Relaxed surfaces of GdNi7O12 (Im-3)

Miller indices refer to the conventional cell with roughly a = 7.2 Å. A slab's termination, or an adsorbate's site, needn't be the most stable one. Unless it was free, the lattice is the bulk crystal's, which may come from another functional.

A (110) slab with O added as an adsorbate (4 Gd, 28 Ni and 49 O atoms, net moment 20.1 μB), relaxed in RPBE with the first 56 atoms held:
81
Lattice="6.3111 0 0 -2.1037 11.9003 0 0 0 25.686" pbc="T T F"
O 5.388 3.309 5.978
O 0.239 2.811 6.169
O 4.618 0.491 7.133
O 0.43 6.469 7.123
O 4.146 10.111 7.115
O 2.14 4.21 7.151
O 2.298 1.585 7.316
O 4.373 7.541 7.302
Ni 1.968 5.844 7.911
Ni 4.045 11.772 7.902
Ni 3.119 0.011 8.049
Ni 1.061 2.937 7.995
Ni 5.236 5.967 8.037
Ni 3.165 8.869 8.03
Gd 4.072 2.878 8.09
Gd -0.161 8.813 8.116
O 1.897 10.255 8.631
O -0.155 4.341 8.672
O 1.932 7.593 8.717
O -0.617 11.184 8.719
O -0.155 1.609 8.765
O 3.615 5.277 8.756
O 3.632 1.037 9.617
O 2.188 3.079 9.617
O -0.575 6.987 9.617
O 4.292 9.029 9.617
O 4.783 3.382 10.501
O 0.575 9.332 10.501
Ni 2.104 1.488 10.605
Ni 5.259 1.488 10.605
Ni 0 4.463 10.605
Ni 3.156 4.463 10.605
Ni 1.052 7.438 10.605
Ni 4.207 7.438 10.605
Ni -1.052 10.413 10.605
Ni 2.104 10.413 10.605
O 1.528 5.543 10.709
O 3.632 11.494 10.709
O 0.575 1.938 11.593
O 4.123 5.846 11.593
O 2.679 7.888 11.593
O -0.085 11.797 11.593
O 4.292 1.324 12.297
O 2.679 3.605 12.297
O 0.085 7.274 12.297
O -1.528 9.556 12.297
O 0.085 4.523 12.477
O 2.188 10.473 12.477
Gd 0 0 13.182
Ni 3.156 0 13.182
Ni 1.052 2.975 13.182
Ni 4.207 2.975 13.182
Ni -1.052 5.95 13.182
Gd 2.104 5.95 13.182
Ni 0 8.925 13.182
Ni 3.156 8.925 13.182
O 1.898 1.391 13.903
O 4.029 7.291 13.923
O 5.701 2.293 14.039
O 4.117 4.617 14.048
O 1.51 8.326 14.115
O 0.038 10.474 14.253
O 3.544 10.045 14.661
O 1.507 4.154 14.78
O -0.085 6.153 15.066
O 3.946 0.233 15.209
Ni 1.774 10.217 15.338
Ni 4.422 6.634 15.676
Ni -1.229 10.133 15.74
Ni 1.894 1.509 15.79
Ni 5.209 1.528 15.807
Ni -0.019 4.383 15.815
Ni 3.123 4.392 15.821
O 0.487 0.259 15.877
Ni 0.929 7.593 15.917
O 2.608 6.356 16.01
O 3.377 2.569 16.138
O -0.83 8.34 16.218
O 0.162 2.701 16.526
O 4.702 5.001 16.682
O 1.58 9.086 16.714

A (110) slab with O added as an adsorbate (4 Gd, 28 Ni and 49 O atoms, net moment 15.1 μB), relaxed in RPBE with the first 54 atoms held:
81
Lattice="6.3111 0 0 -2.1037 11.9003 0 0 0 25.686" pbc="T T F"
O 4.752 4.959 6.566
O 0.181 2.685 6.669
O -0.693 8.331 6.885
O 3.395 2.539 7.07
O 2.576 6.358 7.114
O 0.484 0.25 7.242
Ni 0.981 7.41 7.327
Ni 1.87 1.514 7.381
Ni 5.23 1.486 7.382
Ni -0.013 4.363 7.435
Ni 3.176 4.374 7.379
Ni 4.431 6.823 7.382
Ni -1.203 10.144 7.364
O 3.966 0.177 8.068
Ni 1.753 10.252 8.213
O -0.071 6.07 8.282
O 1.549 4.131 8.422
O 3.55 10.012 8.449
O 1.502 8.47 8.898
O -0.017 10.477 8.898
O 5.703 2.299 9.143
O 4.104 4.627 9.163
O 1.883 1.37 9.276
O 4.023 7.285 9.256
Gd 0 0 10.004
Ni 3.156 0 10.004
Ni 1.052 2.975 10.004
Ni 4.207 2.975 10.004
Ni -1.052 5.95 10.004
Gd 2.104 5.95 10.004
Ni 0 8.925 10.004
Ni 3.156 8.925 10.004
O 0.085 4.523 10.709
O 2.188 10.473 10.709
O 4.292 1.324 10.888
O 2.679 3.605 10.888
O 0.085 7.274 10.888
O -1.528 9.556 10.888
O 0.575 1.938 11.593
O 4.123 5.846 11.593
O 2.679 7.888 11.593
O -0.085 11.797 11.593
O 1.528 5.543 12.477
O 3.632 11.494 12.477
Ni 2.104 1.488 12.581
Ni 5.259 1.488 12.581
Ni 0 4.463 12.581
Ni 3.156 4.463 12.581
Ni 1.052 7.438 12.581
Ni 4.207 7.438 12.581
Ni -1.052 10.413 12.581
Ni 2.104 10.413 12.581
O 4.783 3.382 12.685
O 0.575 9.332 12.685
O 3.625 1.05 13.53
O -0.558 7.003 13.502
O 4.294 9.032 13.493
O 2.157 3.049 13.598
O -0.187 1.646 14.429
O 3.633 5.301 14.411
O -0.581 11.145 14.404
O -0.211 4.359 14.497
O 1.955 7.595 14.455
O 1.965 10.238 14.52
Gd 4.133 2.972 14.993
Ni -1.048 5.997 15.123
Gd -0.141 8.816 15.054
Ni 3.213 8.861 15.123
Ni 1.097 11.835 15.087
Ni 0.99 3.015 15.2
Ni 2.005 5.86 15.273
Ni 4.12 11.794 15.342
O 4.411 7.548 15.854
O 2.052 1.383 15.994
O 2.157 4.207 16.006
O 0.461 6.48 16.04
O 4.605 0.472 16.063
O 4.186 10.067 16.072
O 1.149 0.633 16.668
O 0.129 3.052 17.003
O 5.255 3.532 17.141

A (110) slab (4 Gd, 28 Ni and 48 O atoms, net moment 16.2 μB), relaxed in RPBE with the first 56 atoms held:
80
Lattice="6.3111 0 0 -2.1037 11.9003 0 0 0 25.686" pbc="T T F"
O 5.388 3.309 5.978
O 0.239 2.811 6.169
O 4.618 0.491 7.133
O 0.43 6.469 7.123
O 4.146 10.111 7.115
O 2.14 4.21 7.151
O 2.298 1.585 7.316
O 4.373 7.541 7.302
Ni 1.968 5.844 7.911
Ni 4.045 11.772 7.902
Ni 3.119 0.011 8.049
Ni 1.061 2.937 7.995
Ni 5.236 5.967 8.037
Ni 3.165 8.869 8.03
Gd 4.072 2.878 8.09
Gd -0.161 8.813 8.116
O 1.897 10.255 8.631
O -0.155 4.341 8.672
O 1.932 7.593 8.717
O -0.617 11.184 8.719
O -0.155 1.609 8.765
O 3.615 5.277 8.756
O 3.632 1.037 9.617
O 2.188 3.079 9.617
O -0.575 6.987 9.617
O 4.292 9.029 9.617
O 4.783 3.382 10.501
O 0.575 9.332 10.501
Ni 2.104 1.488 10.605
Ni 5.259 1.488 10.605
Ni 0 4.463 10.605
Ni 3.156 4.463 10.605
Ni 1.052 7.438 10.605
Ni 4.207 7.438 10.605
Ni -1.052 10.413 10.605
Ni 2.104 10.413 10.605
O 1.528 5.543 10.709
O 3.632 11.494 10.709
O 0.575 1.938 11.593
O 4.123 5.846 11.593
O 2.679 7.888 11.593
O -0.085 11.797 11.593
O 4.292 1.324 12.297
O 2.679 3.605 12.297
O 0.085 7.274 12.297
O -1.528 9.556 12.297
O 0.085 4.523 12.477
O 2.188 10.473 12.477
Gd 0 0 13.182
Ni 3.156 0 13.182
Ni 1.052 2.975 13.182
Ni 4.207 2.975 13.182
Ni -1.052 5.95 13.182
Gd 2.104 5.95 13.182
Ni 0 8.925 13.182
Ni 3.156 8.925 13.182
O 1.883 1.375 13.914
O 3.994 7.274 13.947
O 5.702 2.293 14.036
O 4.109 4.603 14.045
O 0.005 10.502 14.242
O 1.507 8.454 14.264
O 1.447 4.137 14.773
O 3.577 9.969 14.772
Ni 1.778 10.236 14.97
O 3.994 0.161 15.079
O -0.206 6.153 15.064
Ni 4.317 6.47 15.635
Ni 1.84 1.504 15.793
Ni 5.191 1.492 15.796
Ni -0.1 4.361 15.798
Ni -1.139 10.224 15.834
O 0.453 0.278 15.926
Ni 3.038 4.312 15.854
Ni 0.98 7.515 15.912
O 2.515 6.271 16.004
O 3.342 2.508 16.118
O 0.084 2.707 16.541
O -0.314 8.73 16.479
O 4.62 4.953 16.693

A (110) slab with CO added as an adsorbate (1 C, 4 Gd, 28 Ni and 49 O atoms, net moment 16.6 μB), relaxed in RPBE with the first 54 atoms held:
82
Lattice="6.3111 0 0 -2.1037 11.9003 0 0 0 25.686" pbc="T T F"
O 4.752 4.959 6.566
O 0.181 2.685 6.669
O -0.693 8.331 6.885
O 3.395 2.539 7.07
O 2.576 6.358 7.114
O 0.484 0.25 7.242
Ni 0.981 7.41 7.327
Ni 1.87 1.514 7.381
Ni 5.23 1.486 7.382
Ni -0.013 4.363 7.435
Ni 3.176 4.374 7.379
Ni 4.431 6.823 7.382
Ni -1.203 10.144 7.364
O 3.966 0.177 8.068
Ni 1.753 10.252 8.213
O -0.071 6.07 8.282
O 1.549 4.131 8.422
O 3.55 10.012 8.449
O 1.502 8.47 8.898
O -0.017 10.477 8.898
O 5.703 2.299 9.143
O 4.104 4.627 9.163
O 1.883 1.37 9.276
O 4.023 7.285 9.256
Gd 0 0 10.004
Ni 3.156 0 10.004
Ni 1.052 2.975 10.004
Ni 4.207 2.975 10.004
Ni -1.052 5.95 10.004
Gd 2.104 5.95 10.004
Ni 0 8.925 10.004
Ni 3.156 8.925 10.004
O 0.085 4.523 10.709
O 2.188 10.473 10.709
O 4.292 1.324 10.888
O 2.679 3.605 10.888
O 0.085 7.274 10.888
O -1.528 9.556 10.888
O 0.575 1.938 11.593
O 4.123 5.846 11.593
O 2.679 7.888 11.593
O -0.085 11.797 11.593
O 1.528 5.543 12.477
O 3.632 11.494 12.477
Ni 2.104 1.488 12.581
Ni 5.259 1.488 12.581
Ni 0 4.463 12.581
Ni 3.156 4.463 12.581
Ni 1.052 7.438 12.581
Ni 4.207 7.438 12.581
Ni -1.052 10.413 12.581
Ni 2.104 10.413 12.581
O 4.783 3.382 12.685
O 0.575 9.332 12.685
O 3.635 0.951 13.456
O -0.588 6.98 13.512
O 4.278 9.038 13.494
O 2.191 3.04 13.575
O -0.163 1.604 14.401
O 1.912 7.606 14.392
O -0.03 4.416 14.465
O 3.541 5.202 14.509
O -0.625 11.183 14.461
O 1.872 10.246 14.554
Ni 3.11 0.012 15.114
Gd 4.16 2.803 15.116
Ni 1.047 2.89 15.114
Ni 5.177 5.969 15.133
Gd -0.192 8.799 15.065
Ni 3.146 8.885 15.119
Ni 1.92 5.981 15.257
Ni 4.051 11.764 15.281
O 2.29 1.599 15.823
O 4.3 7.533 15.843
O 4.617 0.503 16.023
O 0.372 6.594 16.042
O 4.132 10.105 16.045
O 1.955 4.272 16.364
O 0.148 3.086 17.005
O 5.163 3.685 17.041
C 1.161 4.139 17.415
O 1.158 4.622 18.497

A (110) slab with CO added as an adsorbate (1 C, 4 Gd, 28 Ni and 49 O atoms, net moment 15 μB), relaxed in RPBE with the first 54 atoms held:
82
Lattice="6.3111 0 0 -2.1037 11.9003 0 0 0 25.686" pbc="T T F"
O 4.752 4.959 6.566
O 0.181 2.685 6.669
O -0.693 8.331 6.885
O 3.395 2.539 7.07
O 2.576 6.358 7.114
O 0.484 0.25 7.242
Ni 0.981 7.41 7.327
Ni 1.87 1.514 7.381
Ni 5.23 1.486 7.382
Ni -0.013 4.363 7.435
Ni 3.176 4.374 7.379
Ni 4.431 6.823 7.382
Ni -1.203 10.144 7.364
O 3.966 0.177 8.068
Ni 1.753 10.252 8.213
O -0.071 6.07 8.282
O 1.549 4.131 8.422
O 3.55 10.012 8.449
O 1.502 8.47 8.898
O -0.017 10.477 8.898
O 5.703 2.299 9.143
O 4.104 4.627 9.163
O 1.883 1.37 9.276
O 4.023 7.285 9.256
Gd 0 0 10.004
Ni 3.156 0 10.004
Ni 1.052 2.975 10.004
Ni 4.207 2.975 10.004
Ni -1.052 5.95 10.004
Gd 2.104 5.95 10.004
Ni 0 8.925 10.004
Ni 3.156 8.925 10.004
O 0.085 4.523 10.709
O 2.188 10.473 10.709
O 4.292 1.324 10.888
O 2.679 3.605 10.888
O 0.085 7.274 10.888
O -1.528 9.556 10.888
O 0.575 1.938 11.593
O 4.123 5.846 11.593
O 2.679 7.888 11.593
O -0.085 11.797 11.593
O 1.528 5.543 12.477
O 3.632 11.494 12.477
Ni 2.104 1.488 12.581
Ni 5.259 1.488 12.581
Ni 0 4.463 12.581
Ni 3.156 4.463 12.581
Ni 1.052 7.438 12.581
Ni 4.207 7.438 12.581
Ni -1.052 10.413 12.581
Ni 2.104 10.413 12.581
O 4.783 3.382 12.685
O 0.575 9.332 12.685
O 3.622 1.05 13.538
O 2.202 3.072 13.54
O -0.565 6.985 13.501
O 4.288 9.032 13.499
O -0.2 1.661 14.427
O -0.599 11.15 14.428
O -0.253 4.327 14.545
O 3.597 5.263 14.475
O 1.946 7.59 14.48
O 1.943 10.251 14.531
Gd 4.131 2.94 14.992
Gd -0.15 8.809 15.045
Ni 1.007 2.994 15.11
Ni 5.226 5.997 15.142
Ni 3.195 8.873 15.135
Ni 1.061 11.849 15.107
Ni 1.96 5.849 15.308
Ni 4.099 11.814 15.357
O 4.392 7.558 15.867
O 2.037 1.444 15.953
O 2.024 4.17 16.047
O 4.578 0.518 16.075
O 0.419 6.488 16.062
O 4.16 10.09 16.087
O 1.081 0.775 16.685
O 4.93 3.338 17.65
C 5.323 2.887 18.667
O 5.707 2.46 19.682

A (110) slab with H2O added as an adsorbate (4 Gd, 2 H, 28 Ni and 49 O atoms, net moment 4.2 μB), relaxed in r2SCAN with the first 42 atoms held:
83
Lattice="6.2022 0 0 -2.0674 11.6951 0 0 0 25.5082" pbc="T T F"
O 1.209 9.253 6.059
O 2.305 8.659 6.246
O 4.61 0.603 7.17
O 2.107 4.123 7.151
O 0.445 6.431 7.168
O 4.228 9.998 7.202
O 2.228 1.567 7.336
O 4.294 7.405 7.344
Ni 3.127 0.05 8.039
Ni 1.094 2.917 8.034
Ni 1.984 5.783 7.973
Ni 3.133 8.766 7.999
Ni 4.08 11.655 7.999
Gd 4.013 2.835 8.09
Ni -1.023 5.898 8.057
Gd -0.12 8.693 8.067
O -0.13 4.29 8.602
O 1.963 10.155 8.637
O -0.079 1.654 8.797
O 3.579 5.215 8.804
O 1.983 7.471 8.812
O -0.53 11.114 8.83
O 3.594 1.005 9.634
O 2.143 3.051 9.637
O 4.156 8.888 9.603
O -0.546 6.832 9.653
Ni 2.067 1.462 10.539
Ni 5.169 1.462 10.539
O 4.689 3.316 10.463
Ni 0 4.386 10.539
Ni 3.101 4.386 10.539
Ni 1.034 7.309 10.539
Ni 4.135 7.309 10.539
O 0.554 9.163 10.463
Ni -1.034 10.233 10.539
Ni 2.067 10.233 10.539
O 1.513 5.456 10.616
O 3.581 11.303 10.616
O 0.554 1.931 11.504
O 4.073 5.726 11.504
O 2.622 7.778 11.504
O -0.062 11.574 11.504
O 2.665 3.566 12.21
O 0.006 7.163 12.175
O -1.561 9.366 12.192
O 4.282 1.302 12.278
O 0.007 4.447 12.385
O 2.183 10.286 12.38
Ni -0.015 8.795 13.006
Ni 3.072 8.769 13.048
Gd -2.048 11.599 12.999
Ni 3.159 0.012 13.126
Ni 1.07 2.922 13.081
Ni 5.111 5.915 13.072
Ni 4.136 2.934 13.152
Gd 2.037 5.878 13.207
O 3.96 7.242 13.769
O 1.464 8.166 13.896
O -0.113 10.428 13.867
O 2.391 1.744 14.147
O 4.145 4.535 14.139
O 5.629 2.478 14.235
O 1.448 4.033 14.609
O 2.316 11.626 14.604
O -0.021 6.035 14.657
Ni -0.333 4.255 14.779
O 3.656 9.587 14.839
O 0.621 0.221 15.527
Ni 2.642 3.058 15.516
Ni 3.492 7.815 15.493
O 2.412 6.35 15.644
Ni -0.92 10.103 15.634
Ni 5.252 1.232 15.665
Ni 0.85 7.432 15.672
Ni 2.114 10.19 15.679
Ni 2.286 0.846 15.902
O -0.738 8.325 16.017
O 3.705 1.886 16.409
H 2.573 5.278 16.428
O 0.591 10.815 16.468
O 2.116 8.609 16.559
O 2.639 4.301 16.913
H 3.449 4.234 17.43

A (110) slab (4 Gd, 28 Ni and 48 O atoms, net moment 4.4 μB), relaxed in r2SCAN with the first 42 atoms held:
80
Lattice="6.2022 0 0 -2.0674 11.6951 0 0 0 25.5082" pbc="T T F"
O 1.209 9.253 6.059
O 2.305 8.659 6.246
O 4.61 0.603 7.17
O 2.107 4.123 7.151
O 0.445 6.431 7.168
O 4.228 9.998 7.202
O 2.228 1.567 7.336
O 4.294 7.405 7.344
Ni 3.127 0.05 8.039
Ni 1.094 2.917 8.034
Ni 1.984 5.783 7.973
Ni 3.133 8.766 7.999
Ni 4.08 11.655 7.999
Gd 4.013 2.835 8.09
Ni -1.023 5.898 8.057
Gd -0.12 8.693 8.067
O -0.13 4.29 8.602
O 1.963 10.155 8.637
O -0.079 1.654 8.797
O 3.579 5.215 8.804
O 1.983 7.471 8.812
O -0.53 11.114 8.83
O 3.594 1.005 9.634
O 2.143 3.051 9.637
O 4.156 8.888 9.603
O -0.546 6.832 9.653
Ni 2.067 1.462 10.539
Ni 5.169 1.462 10.539
O 4.689 3.316 10.463
Ni 0 4.386 10.539
Ni 3.101 4.386 10.539
Ni 1.034 7.309 10.539
Ni 4.135 7.309 10.539
O 0.554 9.163 10.463
Ni -1.034 10.233 10.539
Ni 2.067 10.233 10.539
O 1.513 5.456 10.616
O 3.581 11.303 10.616
O 0.554 1.931 11.504
O 4.073 5.726 11.504
O 2.622 7.778 11.504
O -0.062 11.574 11.504
O 2.702 3.572 12.23
O 0.066 7.172 12.164
O -1.551 9.357 12.178
O 4.286 1.308 12.279
O -0.027 4.42 12.383
O 2.164 10.306 12.386
Ni 1.08 2.914 13.045
Ni -0.003 8.808 13.004
Gd -2.031 11.603 12.975
Ni 3.159 0.018 13.137
Ni 5.127 5.914 13.075
Ni 3.08 8.775 13.066
Ni 4.2 2.937 13.151
Gd 2.029 5.913 13.207
O 3.986 7.214 13.767
O 1.458 8.195 13.91
O -0.125 10.435 13.881
O 2.209 1.501 14.08
O 5.683 2.438 14.226
O 4.121 4.385 14.344
O 1.491 4.025 14.523
O 2.354 11.612 14.601
O -0.017 6.006 14.664
Ni -0.291 4.21 14.803
O 3.685 9.573 14.842
Ni 2.831 3.068 15.244
Ni 3.569 7.744 15.517
O 2.397 6.374 15.571
Ni 5.302 1.192 15.661
Ni 0.878 7.424 15.661
Ni -0.889 10.098 15.663
Ni 2.15 10.173 15.677
O 0.623 0.19 15.787
Ni 2.292 0.869 15.911
O -0.714 8.312 16.005
O 3.751 1.919 16.273
O 2.139 8.583 16.549
O 0.645 10.819 16.474

A (110) slab with NH3 added as an adsorbate (4 Gd, 3 H, 1 N, 28 Ni and 48 O atoms, net moment 2.5 μB), relaxed in r2SCAN with the first 42 atoms held:
84
Lattice="6.2022 0 0 -2.0674 11.6951 0 0 0 25.5082" pbc="T T F"
O 1.209 9.253 6.059
O 2.305 8.659 6.246
O 4.61 0.603 7.17
O 2.107 4.123 7.151
O 0.445 6.431 7.168
O 4.228 9.998 7.202
O 2.228 1.567 7.336
O 4.294 7.405 7.344
Ni 3.127 0.05 8.039
Ni 1.094 2.917 8.034
Ni 1.984 5.783 7.973
Ni 3.133 8.766 7.999
Ni 4.08 11.655 7.999
Gd 4.013 2.835 8.09
Ni -1.023 5.898 8.057
Gd -0.12 8.693 8.067
O -0.13 4.29 8.602
O 1.963 10.155 8.637
O -0.079 1.654 8.797
O 3.579 5.215 8.804
O 1.983 7.471 8.812
O -0.53 11.114 8.83
O 3.594 1.005 9.634
O 2.143 3.051 9.637
O 4.156 8.888 9.603
O -0.546 6.832 9.653
Ni 2.067 1.462 10.539
Ni 5.169 1.462 10.539
O 4.689 3.316 10.463
Ni 0 4.386 10.539
Ni 3.101 4.386 10.539
Ni 1.034 7.309 10.539
Ni 4.135 7.309 10.539
O 0.554 9.163 10.463
Ni -1.034 10.233 10.539
Ni 2.067 10.233 10.539
O 1.513 5.456 10.616
O 3.581 11.303 10.616
O 0.554 1.931 11.504
O 4.073 5.726 11.504
O 2.622 7.778 11.504
O -0.062 11.574 11.504
O 0.034 7.161 12.172
O -1.559 9.372 12.193
O 4.245 1.314 12.282
O 2.694 3.576 12.254
O 0.067 4.44 12.405
O 2.147 10.309 12.383
Ni -0.02 8.788 13.023
Gd -2.019 11.663 13.029
Ni 1.134 2.881 13.078
Ni 4.17 2.945 13.149
Gd 2.012 5.895 13.14
Ni 5.128 5.931 13.097
Ni 3.069 8.795 13.057
Ni 1.05 11.686 13.089
O 2.005 1.317 13.829
O 3.964 7.271 13.78
O 1.473 8.152 13.902
O -0.127 10.41 13.883
O 5.671 2.468 14.169
O 4.209 4.505 14.203
O 4.33 0.002 14.56
O 1.542 3.877 14.681
O 0.044 6.015 14.695
Ni -0.22 4.222 14.753
O 3.63 9.64 14.868
Ni 3.472 7.853 15.486
Ni 5.065 1.371 15.625
O 0.472 0.321 15.718
Ni 2.112 1.144 15.706
O 2.486 6.284 15.714
Ni 0.891 7.437 15.673
Ni -0.936 10.213 15.668
Ni 2.064 10.284 15.656
Ni 3.034 4.295 15.78
O -0.702 8.374 15.999
O 3.494 2.299 16.072
O 0.575 11.026 16.403
O 2.078 8.657 16.54
H 5 5.465 16.827
N 4.283 4.884 17.257
H 4.736 4.126 17.754
H 3.793 5.474 17.923

A (110) slab (4 Gd, 28 Ni and 48 O atoms, net moment 2.5 μB), relaxed in r2SCAN with the first 42 atoms held:
80
Lattice="6.2022 0 0 -2.0674 11.6951 0 0 0 25.5082" pbc="T T F"
O 1.209 9.253 6.059
O 2.305 8.659 6.246
O 4.61 0.603 7.17
O 2.107 4.123 7.151
O 0.445 6.431 7.168
O 4.228 9.998 7.202
O 2.228 1.567 7.336
O 4.294 7.405 7.344
Ni 3.127 0.05 8.039
Ni 1.094 2.917 8.034
Ni 1.984 5.783 7.973
Ni 3.133 8.766 7.999
Ni 4.08 11.655 7.999
Gd 4.013 2.835 8.09
Ni -1.023 5.898 8.057
Gd -0.12 8.693 8.067
O -0.13 4.29 8.602
O 1.963 10.155 8.637
O -0.079 1.654 8.797
O 3.579 5.215 8.804
O 1.983 7.471 8.812
O -0.53 11.114 8.83
O 3.594 1.005 9.634
O 2.143 3.051 9.637
O 4.156 8.888 9.603
O -0.546 6.832 9.653
Ni 2.067 1.462 10.539
Ni 5.169 1.462 10.539
O 4.689 3.316 10.463
Ni 0 4.386 10.539
Ni 3.101 4.386 10.539
Ni 1.034 7.309 10.539
Ni 4.135 7.309 10.539
O 0.554 9.163 10.463
Ni -1.034 10.233 10.539
Ni 2.067 10.233 10.539
O 1.513 5.456 10.616
O 3.581 11.303 10.616
O 0.554 1.931 11.504
O 4.073 5.726 11.504
O 2.622 7.778 11.504
O -0.062 11.574 11.504
O 0.034 7.162 12.172
O -1.557 9.37 12.2
O 4.242 1.308 12.283
O 2.683 3.571 12.252
O 0.069 4.442 12.401
O 2.148 10.306 12.387
Ni -0.017 8.785 13.031
Gd -2.022 11.66 13.041
Ni 1.117 2.88 13.079
Ni 4.162 2.94 13.137
Gd 2.008 5.901 13.115
Ni 5.134 5.932 13.086
Ni 3.072 8.789 13.066
Ni 1.05 11.684 13.091
O 2 1.32 13.825
O 3.963 7.254 13.776
O 1.48 8.144 13.905
O -0.123 10.411 13.881
O 5.649 2.472 14.168
O 4.198 4.516 14.166
O 2.262 11.69 14.572
O 1.489 3.847 14.702
O 0.062 6.009 14.671
Ni -0.252 4.23 14.773
O 3.635 9.623 14.874
Ni 3.528 7.817 15.509
Ni 5.056 1.383 15.635
O 0.473 0.324 15.701
Ni 2.109 1.17 15.705
Ni 3.033 4.285 15.674
O 2.553 6.222 15.749
Ni 0.913 7.407 15.677
Ni -0.929 10.215 15.663
Ni 2.069 10.268 15.664
O 3.494 2.368 16.048
O -0.68 8.378 15.955
O 0.575 11.02 16.397
O 2.089 8.643 16.525

A (110) slab with H2O added as an adsorbate (4 Gd, 2 H, 28 Ni and 49 O atoms, net moment 1 μB), relaxed in r2SCAN with the first 42 atoms held:
83
Lattice="6.2022 0 0 -2.0674 11.6951 0 0 0 25.5082" pbc="T T F"
O 0.556 10.725 6.51
O 2.321 8.433 6.65
O 3.445 2.31 6.911
O -0.67 8.333 7.125
O 0.533 0.344 7.23
Ni 5.116 1.445 7.314
Ni 1.012 7.286 7.341
Ni 2.941 4.084 7.351
O 2.518 6.055 7.375
Ni 3.951 7.311 7.382
Ni -0.991 10.146 7.35
Ni 2.076 10.076 7.429
Ni 2.345 0.687 7.503
O -0.246 6.013 8.044
O 4.074 0.1 8.229
Ni -0.352 4.212 8.191
O 1.409 3.974 8.416
O 3.63 9.854 8.368
O 5.609 2.452 8.884
O 4.11 4.449 8.87
O 1.48 8.191 9.044
O -0.113 10.408 9.099
O 1.945 1.378 9.215
O 3.951 7.23 9.278
Gd 0 0 9.937
Ni 3.101 0 9.937
Ni 1.034 2.924 9.937
Ni 4.135 2.924 9.937
Ni -1.034 5.848 9.937
Gd 2.067 5.848 9.937
Ni 0 8.771 9.937
Ni 3.101 8.771 9.937
O 0.062 4.43 10.616
O 2.13 10.277 10.616
O 4.197 1.297 10.825
O 2.622 3.525 10.825
O 0.062 7.144 10.825
O -1.513 9.372 10.825
O 0.554 1.931 11.504
O 4.073 5.726 11.504
O 2.622 7.778 11.504
O -0.062 11.574 11.504
O 1.552 5.472 12.315
Ni 2.095 1.474 12.416
Ni 4.124 7.314 12.433
Ni 5.198 1.495 12.496
Ni 0.044 4.41 12.488
Ni 3.134 4.413 12.475
Ni 1.056 7.316 12.471
O 0.545 9.156 12.52
Ni 2.057 10.221 12.511
Ni -1.033 10.253 12.495
O 3.574 11.322 12.519
O 4.721 3.349 12.646
O 3.605 1.003 13.354
O 2.17 3.061 13.351
O -0.557 6.841 13.355
O 4.104 8.886 13.392
O -0.064 1.701 14.246
O 3.54 5.217 14.194
O 1.914 7.454 14.219
O -0.522 11.126 14.189
O 0.076 4.42 14.361
O 1.882 10.112 14.393
Gd -0.162 8.683 14.932
Ni 3.128 0.062 14.957
Ni 1.143 2.925 14.973
Gd 4.049 2.866 14.998
Ni 5.134 5.886 14.952
Ni 3.086 8.754 15.005
Ni 4.074 11.667 14.972
Ni 1.927 5.763 15.06
O 2.274 1.595 15.673
O 4.237 7.399 15.673
O 4.619 0.594 15.812
O 4.189 10.003 15.756
O 2.106 4.131 15.934
O 0.405 6.409 15.928
O 4.927 4.517 16.78
O 2.276 8.676 16.762
H -0.427 5.009 16.913
O 1.156 9.236 16.942
H 4.267 4.903 17.371

A (110) slab with H2O added as an adsorbate (4 Gd, 2 H, 28 Ni and 49 O atoms, net moment 1 μB), relaxed in r2SCAN with the first 42 atoms held:
83
Lattice="6.2022 0 0 -2.0674 11.6951 0 0 0 25.5082" pbc="T T F"
O 0.556 10.725 6.51
O 2.321 8.433 6.65
O 3.445 2.31 6.911
O -0.67 8.333 7.125
O 0.533 0.344 7.23
Ni 5.116 1.445 7.314
Ni 1.012 7.286 7.341
Ni 2.941 4.084 7.351
O 2.518 6.055 7.375
Ni 3.951 7.311 7.382
Ni -0.991 10.146 7.35
Ni 2.076 10.076 7.429
Ni 2.345 0.687 7.503
O -0.246 6.013 8.044
O 4.074 0.1 8.229
Ni -0.352 4.212 8.191
O 1.409 3.974 8.416
O 3.63 9.854 8.368
O 5.609 2.452 8.884
O 4.11 4.449 8.87
O 1.48 8.191 9.044
O -0.113 10.408 9.099
O 1.945 1.378 9.215
O 3.951 7.23 9.278
Gd 0 0 9.937
Ni 3.101 0 9.937
Ni 1.034 2.924 9.937
Ni 4.135 2.924 9.937
Ni -1.034 5.848 9.937
Gd 2.067 5.848 9.937
Ni 0 8.771 9.937
Ni 3.101 8.771 9.937
O 0.062 4.43 10.616
O 2.13 10.277 10.616
O 4.197 1.297 10.825
O 2.622 3.525 10.825
O 0.062 7.144 10.825
O -1.513 9.372 10.825
O 0.554 1.931 11.504
O 4.073 5.726 11.504
O 2.622 7.778 11.504
O -0.062 11.574 11.504
O 1.546 5.476 12.328
Ni 2.085 1.481 12.427
Ni 4.126 7.321 12.422
Ni 5.193 1.492 12.485
Ni 0.032 4.415 12.492
Ni 3.131 4.411 12.492
Ni 1.063 7.312 12.469
O 0.555 9.149 12.521
Ni 2.066 10.212 12.505
Ni -1.026 10.251 12.488
O 3.572 11.322 12.506
O 4.716 3.341 12.64
O -0.555 6.854 13.337
O 3.604 1.035 13.373
O 2.133 3.071 13.364
O 4.106 8.892 13.381
O -0.059 1.671 14.194
O 3.559 5.183 14.25
O 1.949 7.442 14.211
O -0.511 11.113 14.18
O 0.028 4.435 14.366
O 1.903 10.111 14.388
Ni -1.047 5.922 14.944
Gd -0.14 8.69 14.926
Ni 3.137 0.05 14.96
Gd 4.038 2.836 14.994
Ni 1.09 2.911 14.983
Ni 3.105 8.75 15.002
Ni 4.084 11.653 14.957
Ni 1.936 5.759 15.073
O 2.261 1.56 15.685
O 4.269 7.406 15.666
O 4.634 0.585 15.819
O 4.207 10.001 15.76
O 0.407 6.435 15.894
O 2.076 4.125 15.956
O -0.3 3.121 16.791
O 2.296 8.666 16.759
O 1.181 9.235 16.939
H 0.391 3.799 16.969
H -0.134 2.376 17.384
